Relaxed surfaces of Ti2Pd3Ni3 (P63/mmc)

Miller indices refer to the conventional cell with roughly a = 5.3 Å, c = 8.6 Å. A slab's termination, or an adsorbate's site, needn't be the most stable one. Unless it was free, the lattice is the bulk crystal's, which may come from another functional.

A (0001) slab (12 Ni, 12 Pd and 8 Ti atoms), relaxed in r2SCAN with the first 16 atoms held:
32
Lattice="5.3335 0 0 -2.6667 4.6189 0 0 0 29.7081" pbc="T T F"
Ni 1.331 0.768 11.638
Ni 4.003 0.768 11.638
Ti 0 3.079 11.638
Ni 2.667 3.082 11.638
Ti 0 0 13.782
Pd 2.667 0 13.782
Pd -1.333 2.309 13.782
Pd 1.333 2.309 13.782
Ni 0 1.537 15.926
Ti 2.667 1.54 15.926
Ni -1.336 3.851 15.926
Ni 1.336 3.851 15.926
Ti 0 0 18.07
Pd 2.667 0 18.07
Pd -1.333 2.309 18.07
Pd 1.333 2.309 18.07
Ni 0 1.444 7.422
Ti 2.667 1.54 7.357
Ni -1.416 3.897 7.422
Ni 1.416 3.897 7.422
Ti 0 0 9.461
Pd -1.333 2.31 9.494
Pd 1.333 2.31 9.494
Pd 0 4.618 9.494
Ni 1.334 0.77 20.189
Ni 4 0.77 20.189
Ni 2.667 3.079 20.189
Ti 0 3.079 20.344
Ti 0 0 22.049
Pd -1.33 2.311 22.385
Pd 1.33 2.311 22.385
Pd 0 4.615 22.385

A (10-10) slab (18 Ni, 18 Pd and 12 Ti atoms), relaxed in r2SCAN with the first 16 atoms held:
48
Lattice="5.3335 0 0 0 8.576 0 0 0 27.7884" pbc="T T F"
Ni 1.331 2.144 11.969
Ni 4.003 2.144 11.969
Ti 0 0 12.737
Pd 2.667 0 12.737
Ti 0 4.288 12.737
Pd 2.667 4.288 12.737
Ni 1.331 6.432 13.506
Ni 4.003 6.432 13.506
Ni 0 2.144 14.274
Ti 2.667 2.144 14.277
Pd 1.333 0 15.047
Pd 4 0 15.047
Pd 1.333 4.288 15.047
Pd 4 4.288 15.047
Ti 0 6.432 15.817
Ni 2.667 6.432 15.819
Ni 1.345 2.144 7.563
Ni 3.989 2.144 7.563
Pd 0 4.338 7.993
Pd 0 8.526 7.993
Ti 2.667 0.069 8.218
Ti 2.667 4.219 8.218
Ni 1.336 6.432 8.951
Ni 3.998 6.432 8.951
Ti 0 2.144 9.527
Ni 2.667 2.144 9.724
Pd 1.321 0.005 10.423
Pd 4.012 0.005 10.423
Pd 1.321 4.283 10.423
Pd 4.012 4.283 10.423
Ti 2.667 6.432 11.088
Ni 0 6.432 11.234
Ni 1.313 2.144 16.569
Ni 4.021 2.144 16.569
Pd 0 4.298 17.384
Pd 0 8.566 17.384
Ti 2.667 0.042 17.458
Ti 2.667 4.246 17.458
Ni 1.398 6.432 18.036
Ni 3.935 6.432 18.036
Ti 0 2.144 18.756
Ni 2.667 2.144 18.801
Pd 1.344 0.076 19.762
Pd 3.989 0.076 19.762
Pd 1.344 4.212 19.762
Pd 3.989 4.212 19.762
Ni 0 6.432 19.989
Ti 2.667 6.432 20.051

A (10-11) slab (18 Ni, 18 Pd and 12 Ti atoms), relaxed in r2SCAN with the first 16 atoms held:
48
Lattice="5.3335 0 0 2.6667 9.7408 0 0 0 25.5456" pbc="T T F"
Ni 1.336 3.108 11.417
Ni 3.998 3.108 11.417
Pd 1.333 0.49 11.757
Pd 4 0.49 11.757
Ti 2.667 5.36 11.757
Pd 5.333 5.36 11.757
Ni 3.998 7.612 12.097
Ni 6.669 7.612 12.097
Ti 2.667 2.013 13.451
Ni 5.333 2.011 13.454
Pd 1.333 4.265 13.79
Pd 4 4.265 13.79
Ti 2.667 9.136 13.79
Pd 5.333 9.136 13.79
Ni 2.667 6.519 14.126
Ti 5.333 6.518 14.129
Ni 3.983 5.264 7.541
Ni 6.684 5.264 7.541
Pd 1.349 2.662 7.633
Pd 3.985 2.662 7.633
Pd 2.667 7.572 7.575
Ti 5.333 7.654 7.869
Ni 4.002 9.734 8.169
Ni 6.665 9.734 8.169
Ti 5.333 4.172 9.225
Ni 2.667 4.188 9.404
Pd 5.333 1.603 9.713
Ti 2.667 1.677 9.682
Pd 3.991 6.47 9.746
Pd 6.676 6.47 9.746
Ti 2.667 8.716 9.948
Ni 5.333 8.689 10.113
Ni 1.299 0.933 15.464
Ni 4.034 0.933 15.464
Ti 5.333 3.082 15.872
Pd 2.667 3.163 15.856
Pd 3.996 8.047 15.87
Pd 6.671 8.047 15.87
Ni 3.971 5.447 16.147
Ni 6.696 5.447 16.147
Ni 5.333 9.71 17.285
Ti 2.667 9.702 17.407
Ti 5.333 6.771 17.733
Pd 2.667 6.941 17.933
Pd 1.322 2.122 17.968
Pd 4.011 2.122 17.968
Ni 5.333 4.362 17.964
Ti 2.667 4.453 18.049

A (10-12) slab (24 Ni, 24 Pd and 16 Ti atoms), relaxed in r2SCAN with the first 24 atoms held:
64
Lattice="5.3335 0 0 0 12.605 0 0 0 27.2703" pbc="T T F"
Ni 1.336 11.242 11.541
Ni 3.998 11.242 11.541
Pd 1.333 1.225 12.064
Pd 4 1.225 12.064
Pd 1.333 7.527 12.064
Pd 4 7.527 12.064
Ni 1.331 3.813 12.587
Ni 4.003 3.813 12.587
Ti 0 9.55 13.111
Ni 2.667 9.552 13.109
Ti 0 5.835 13.635
Pd 2.667 5.835 13.635
Pd 0 12.137 13.635
Ti 2.667 12.137 13.635
Ti 0 2.119 14.159
Ni 2.667 2.117 14.161
Ni 1.331 7.857 14.684
Ni 4.003 7.857 14.684
Pd 1.333 4.142 15.206
Pd 4 4.142 15.206
Pd 1.333 10.445 15.206
Pd 4 10.445 15.206
Ni 1.336 0.428 15.729
Ni 3.998 0.428 15.729
Pd 2.667 0.149 7.333
Ti 0 0.216 7.695
Ti 0 8.522 8.117
Ni 2.667 8.672 8.202
Ni 1.316 1.929 8.591
Ni 4.018 1.929 8.591
Pd 1.327 10.818 8.703
Pd 4.007 10.818 8.703
Pd 1.332 4.655 8.908
Pd 4.002 4.655 8.908
Ni 1.278 7.169 9.491
Ni 4.056 7.169 9.491
Ti 2.667 0.241 9.893
Ni 0 0.195 10.031
Pd 2.667 2.919 10.508
Ti 0 3.053 10.499
Pd 0 9.273 10.493
Ti 2.667 9.263 10.496
Ti 2.667 5.435 10.96
Ni 0 5.514 11.036
Ni 0 6.194 16.261
Ti 2.667 6.236 16.321
Ti 0 8.743 16.745
Ti 2.667 2.301 16.768
Pd 0 2.41 16.802
Pd 2.667 8.722 16.792
Ni 0 11.451 17.231
Ti 2.667 11.404 17.319
Ni 1.299 4.502 17.765
Ni 4.034 4.502 17.765
Pd 1.337 0.716 18.479
Pd 3.996 0.716 18.479
Pd 1.336 7.101 18.46
Pd 3.998 7.101 18.46
Ni 1.27 9.859 18.565
Ni 4.063 9.859 18.565
Ni 2.667 2.843 19.169
Ti 0 2.911 19.256
Ti 2.667 5.148 19.595
Pd 0 5.245 19.93
